Relaxed point defects in PbAsO2Cl (P212121)

Each is one defect in a periodic cell, named by the atoms that it adds and removes. Nearby atoms may have rearranged, and its site needn't be the most stable one. Unless it was free, the lattice is the bulk crystal's, which may come from another functional.

As in place of one Cl atom (As17Cl15O32Pb16, charge -3, atomic moments summing to 0.6 μB), loosely relaxed in r2SCAN:
80
Lattice="7.0074 9.985 0 7.0074 -9.985 0 7.0074 0 -11.4489" pbc="T T T"
Pb 16.959 0.053 -11.432
Pb 13.548 -4.765 -11.241
Pb 13.564 4.821 -11.131
As 13.515 -8.819 -11.008
Cl 14.46 7.601 -10.967
As 14.387 -2.011 -10.688
O 11.94 0.665 -10.684
O 9.4 2.573 -10.686
O 16.531 2.573 -10.478
O 19.003 0.714 -10.294
O 13.866 -7.561 -9.713
O 13.905 2.693 -9.674
O 15.223 -5.248 -9.617
O 15.375 4.84 -9.618
As 8.491 3.075 -9.162
Pb 16.439 -3.237 -8.979
As 15.469 3.159 -9.039
Pb 9.536 -3.23 -8.855
Cl 11.731 -5.142 -8.667
As 13.013 -1.875 -8.666
Cl 9.395 -0.087 -8.595
Cl 11.769 4.806 -8.566
Pb 12.03 1.695 -8.54
Cl 16.617 -0.171 -8.381
Pb 11.704 -8.281 -8.149
O 13.202 -0.238 -7.971
As 12.625 8.088 -7.995
O 14.38 -2.539 -7.515
O 5.898 -0.235 -7.5
O 7.243 -2.502 -7.34
O 9.012 -4.355 -6.814
O 9.051 5.617 -6.773
O 11.653 7.564 -6.54
O 11.417 -2.722 -6.327
As 14.509 -3.825 -6.217
As 7.53 -3.821 -6.089
Cl 6.541 2.592 -5.969
Cl 13.452 2.557 -6.013
Pb 14.432 -0.113 -5.912
Pb 7.598 -0.061 -5.815
Pb 11.05 -4.921 -5.658
Pb 10.956 4.947 -5.584
Cl 9.887 -7.745 -5.386
As 10.951 -1.352 -5.387
As 4.109 -1.193 -5.276
Cl 10.002 2.33 -5.271
O 8.189 -2.579 -4.904
O 15.076 -2.614 -4.94
O 12.508 -0.82 -4.731
O 5.669 -0.832 -4.6
O 10.69 7.449 -4.094
O 9.397 -4.73 -3.889
O 10.614 -2.323 -3.774
O 9.325 5.226 -3.833
As 9.05 6.913 -3.461
As 9.032 -3.096 -3.35
Pb 8.11 -6.616 -3.247
Pb 8.086 3.305 -3.153
Cl 5.882 5.156 -2.997
Cl 5.917 -4.732 -2.938
Cl 8.256 0.118 -2.82
Cl 14.951 0.211 -2.79
As 4.678 1.88 -2.584
Pb 12.747 -1.682 -2.521
Pb 5.892 -1.541 -2.245
O 4.269 0.229 -2.151
As 11.927 1.886 -2.232
O 11.626 0.226 -1.772
O 3.174 2.585 -1.757
O 10.321 2.501 -1.574
O 5.869 2.228 -1.248
O 8.467 -5.588 -1.077
O 8.428 4.149 -0.975
O 5.922 -7.603 -0.79
Cl 3.853 -2.623 -0.402
As 2.974 3.851 -0.437
Cl 10.892 -2.624 -0.3
As 10 3.796 -0.295
Pb 2.846 0.031 -0.202
As 6.416 0.781 -0.18

As in place of one Pb atom (As17Cl16O32Pb15, charge +3), loosely relaxed in r2SCAN:
80
Lattice="7.0074 9.985 0 7.0074 -9.985 0 7.0074 0 -11.4489" pbc="T T T"
Pb 13.584 -4.92 -11.402
Pb 13.276 5.077 -11.428
As 13.337 -8.673 -11.066
As 13.404 1.224 -11.063
Cl 14.535 -2.251 -10.984
Cl 14.401 7.676 -10.966
O 16.224 2.467 -10.788
O 9.376 2.528 -10.731
O 11.878 0.78 -10.353
O 18.89 0.892 -10.145
O 15.333 4.682 -10.005
O 13.863 -7.534 -9.768
O 13.734 2.482 -9.753
O 15.236 -5.257 -9.669
As 8.505 3.053 -9.209
As 15.376 3.061 -9.241
Pb 9.3 -3.208 -9.113
Pb 16.429 -3.399 -8.896
Cl 11.382 -5.866 -8.741
Cl 11.664 4.796 -8.621
Cl 9.408 -0.266 -8.484
Cl 16.607 0.019 -8.419
Pb 11.632 1.579 -8.151
Pb 11.778 -8.423 -8.075
As 12.705 -1.996 -7.971
As 12.572 8.05 -7.98
O 12.929 -0.316 -7.558
O 7.22 -2.502 -7.433
O 5.838 -0.251 -7.432
O 14.327 -2.554 -7.28
O 9.091 -4.243 -6.909
O 9.137 5.641 -6.708
O 11.704 -2.481 -6.503
Cl 6.559 2.572 -6.526
O 11.687 7.493 -6.487
As 7.59 -3.795 -6.153
As 14.616 -3.881 -6.024
Cl 13.565 2.622 -6.026
Cl 10.244 -7.797 -5.949
Pb 14.535 0.003 -5.783
Pb 11.033 -4.922 -5.741
Pb 7.6 -0.065 -5.664
Pb 11.121 4.857 -5.632
As 11.085 -1.189 -5.336
Cl 9.933 2.374 -5.271
As 11.092 8.708 -5.239
O 8.227 -2.533 -4.965
O 8.21 7.307 -4.766
O 5.616 -0.819 -4.554
O 12.595 -0.703 -4.62
O 9.446 -4.738 -4.002
O 10.76 -2.427 -4.015
O 10.768 7.391 -3.967
O 9.463 5.132 -3.598
As 9.139 -3.089 -3.461
Pb 8.192 -6.606 -3.32
As 9.154 6.938 -3.28
Cl 6.06 -4.819 -2.981
As 8.61 3.718 -2.854
Cl 6.148 5.242 -2.925
Cl 15.087 0.218 -2.752
Cl 8.154 0.181 -2.682
Pb 12.805 -1.53 -2.414
Pb 5.94 -1.627 -2.344
As 4.972 1.946 -2.307
As 11.821 2.064 -2.283
O 4.707 0.293 -1.764
O 3.315 2.564 -1.759
O 10.199 2.939 -1.828
O 11.493 0.436 -1.729
O 8.434 -5.746 -1.156
O 8.412 4.429 -1.183
O 5.852 2.516 -0.806
O 5.609 -7.374 -0.704
As 2.97 3.798 -0.456
Cl 3.948 -2.697 -0.294
Cl 10.947 -2.649 -0.329
As 9.828 3.964 -0.154
Pb 9.804 -0.069 -0.106
Pb 2.984 0.031 -0.127

As in place of one Pb atom (As17Cl16O32Pb15, charge +1), loosely relaxed in r2SCAN:
80
Lattice="7.0074 9.985 0 7.0074 -9.985 0 7.0074 0 -11.4489" pbc="T T T"
Pb 13.51 -4.971 -11.342
Pb 13.304 5.059 -11.152
As 13.424 -8.803 -11.083
As 13.433 1.196 -11.068
Cl 14.412 7.606 -11.068
Cl 14.502 -2.337 -11.037
O 16.297 2.539 -10.788
O 9.342 2.525 -10.625
O 18.913 0.709 -10.384
O 11.907 0.754 -10.357
O 13.759 -7.533 -9.794
O 13.78 2.484 -9.787
O 15.162 4.739 -9.752
O 15.146 -5.266 -9.61
As 15.415 3.078 -9.241
As 8.372 3.041 -9.15
Pb 9.37 -3.313 -9.019
Pb 16.362 -3.341 -8.938
Cl 11.553 -5.218 -8.731
Cl 11.678 4.82 -8.625
Cl 9.403 -0.21 -8.474
Cl 16.394 -0.211 -8.525
Pb 11.65 -8.35 -8.17
Pb 11.59 1.597 -8.157
As 12.638 -1.951 -8.015
As 12.633 8.078 -8.003
O 12.885 -0.279 -7.551
O 5.873 -0.255 -7.482
O 7.251 -2.556 -7.435
O 14.268 -2.554 -7.367
O 9.062 -4.316 -6.859
O 9.107 5.714 -6.723
O 11.669 -2.465 -6.549
O 11.687 7.502 -6.533
As 7.561 -3.803 -6.128
As 14.556 -3.849 -6.094
Cl 6.51 2.68 -6.145
Cl 13.534 2.653 -6.085
Pb 14.541 0.04 -5.861
Pb 10.982 -5.059 -5.744
Pb 7.525 0.121 -5.742
Pb 11.076 4.881 -5.625
Cl 10.009 -7.678 -5.438
Cl 10.006 2.371 -5.411
As 11.071 -1.201 -5.35
As 11.07 8.737 -5.336
O 8.219 -2.556 -4.948
O 15.097 -2.616 -4.81
O 12.6 -0.718 -4.664
O 5.564 -0.787 -4.601
O 10.689 7.402 -4.075
O 10.782 -2.465 -4.038
O 9.426 -4.753 -3.92
O 9.277 5.189 -3.691
As 9.141 -3.083 -3.46
As 9.088 7.024 -3.362
Pb 8.161 -6.63 -3.265
Cl 5.936 -4.811 -2.976
As 8.284 3.875 -2.97
Cl 6.277 5.084 -2.969
Cl 15.12 0.161 -2.788
Cl 8.053 0.245 -2.733
Pb 12.863 -1.567 -2.497
Pb 5.953 -1.607 -2.42
As 4.917 1.923 -2.285
As 11.925 1.939 -2.34
O 4.661 0.261 -1.782
O 11.612 0.281 -1.848
O 10.305 2.633 -1.786
O 3.275 2.531 -1.675
O 8.476 4.335 -1.236
O 8.427 -5.728 -1.077
O 5.809 -7.53 -0.826
O 5.852 2.473 -0.808
Cl 3.952 -2.671 -0.381
Cl 10.979 -2.726 -0.35
As 2.936 3.779 -0.371
As 10.022 3.784 -0.42
Pb 9.96 -0.063 -0.105
Pb 2.986 -0.01 -0.093
